Relaxed point defects in Cd3Zn7Cl16 (P-1)

Each is one defect in a periodic cell, named by the atoms that it adds and removes. Nearby atoms may have rearranged, and its site needn't be the most stable one. Unless it was free, the lattice is the bulk crystal's, which may come from another functional.

One Cd vacancy (Cd11Cl64Zn28), relaxed in r2SCAN+rVV10:
103
Lattice="0.2959 -7.3471 -11.0345 -0.5585 -0.0161 22.0804 -14.8848 -14.6588 -22.0821" pbc="T T T"
Cl -14.275 -21.075 -31.588
Cl -13.463 -19.24 -28.436
Cl -12.478 -17.413 -25.443
Zn -12.979 -19.266 -24.214
Cl -12.075 -15.604 -22.235
Cd -9.658 -15.208 -21.849
Cl -14.542 -21.08 -20.554
Cl -14.592 -17.429 -20.567
Cl -11.15 -17.414 -19.283
Cl -11.144 -13.733 -19.283
Zn -13.366 -17.42 -18.675
Zn -13.364 -13.734 -18.663
Cl -7.721 -13.682 -18.295
Cl -13.72 -19.257 -17.39
Cl -13.72 -15.581 -17.391
Zn -9.813 -13.736 -17.416
Cl -10.286 -11.91 -16.164
Cl -10.163 -15.581 -16.148
Zn -4.799 -11.912 -15.757
Cl -6.939 -11.942 -15.087
Cl -12.767 -17.419 -14.417
Cl -12.819 -13.756 -14.423
Zn -13.287 -15.597 -13.157
Zn -13.205 -19.259 -13.148
Cl -9.496 -13.599 -12.965
Cd -6.823 -13.372 -12.996
Cl -6.588 -10.096 -11.877
Cd -9.657 -15.693 -11.204
Cl -12.195 -15.558 -11.201
Cl -12.103 -11.817 -11.225
Zn -9.889 -12.338 -11.028
Cl -2.814 -10.12 -10.855
Zn -5.007 -10.123 -10.335
Cl -14.903 -17.433 -9.54
Cd -8.124 -11.919 -9.33
Cd -7.949 -8.274 -9.195
Cl -5.504 -11.957 -9.01
Cl -5.383 -8.253 -8.998
Zn -1.613 -6.418 -8.94
Cl -11.455 -17.433 -8.277
Cl -11.417 -13.751 -8.243
Zn -13.666 -17.427 -7.663
Cl -2.043 -8.267 -7.672
Zn -13.63 -13.755 -7.627
Cl -8.027 -10.135 -7.259
Cl -7.999 -13.758 -7.211
Cl -14.028 -15.596 -6.364
Zn -10.115 -13.768 -6.367
Zn -10.148 -10.083 -6.38
Cl -4.637 -6.436 -5.952
Cl -4.648 -10.1 -5.922
Cl -10.55 -15.609 -5.128
Cl -10.478 -11.922 -5.106
Zn -4.997 -11.962 -4.668
Zn -5.049 -8.246 -4.669
Cl -1.141 -6.433 -4.691
Cl -7.086 -11.911 -3.776
Cl -7.131 -8.277 -3.76
Cl -13.11 -13.752 -3.402
Zn -1.544 -8.275 -3.425
Zn -1.583 -4.595 -3.426
Cl -3.738 -8.274 -2.797
Cl -3.786 -4.579 -2.839
Zn -13.642 -15.582 -2.174
Cd -7.119 -14.117 -1.978
Cl -9.767 -13.782 -1.964
Cl -9.618 -10.174 -2.002
Cd -6.853 -10.093 -1.756
Cl -0.301 -4.586 -1.553
Zn -9.946 -11.92 -0.444
Cl -12.284 -11.924 -0.213
Cd -5.458 -6.525 0.006
Cl -2.927 -6.421 0.122
Cl -3.124 -10.126 0.173
Zn -5.46 -10.116 0.338
Cd -8.513 -11.946 1.635
Cl -5.819 -11.887 1.905
Cd -8.323 -8.264 1.891
Cl -5.697 -8.33 1.944
Zn -1.879 -6.444 2.096
Zn -1.905 -2.764 2.113
Cl -2.333 -8.273 3.364
Cl -2.365 -4.604 3.358
Cl -8.354 -10.16 3.781
Zn -10.466 -10.097 4.637
Cl -4.92 -10.11 5.042
Cl -4.91 -6.433 5.085
Zn -5.406 -8.297 6.314
Cl -1.427 -6.44 6.341
Cl -1.411 -2.769 6.346
Cl -7.54 -8.249 6.987
Zn -1.915 -8.283 7.579
Zn -1.785 -4.606 7.635
Cl -4.102 -8.3 8.2
Cl -3.988 -4.603 8.244
Cl -0.531 -4.602 9.512
Cl -0.61 -0.941 9.497
Cd -5.74 -6.354 11.032
Cl -3.211 -6.458 11.163
Zn -2.24 -2.771 13.122
Cl -2.658 -4.609 14.4
Cl -1.721 -2.778 17.373
Cl -0.956 -0.952 20.497
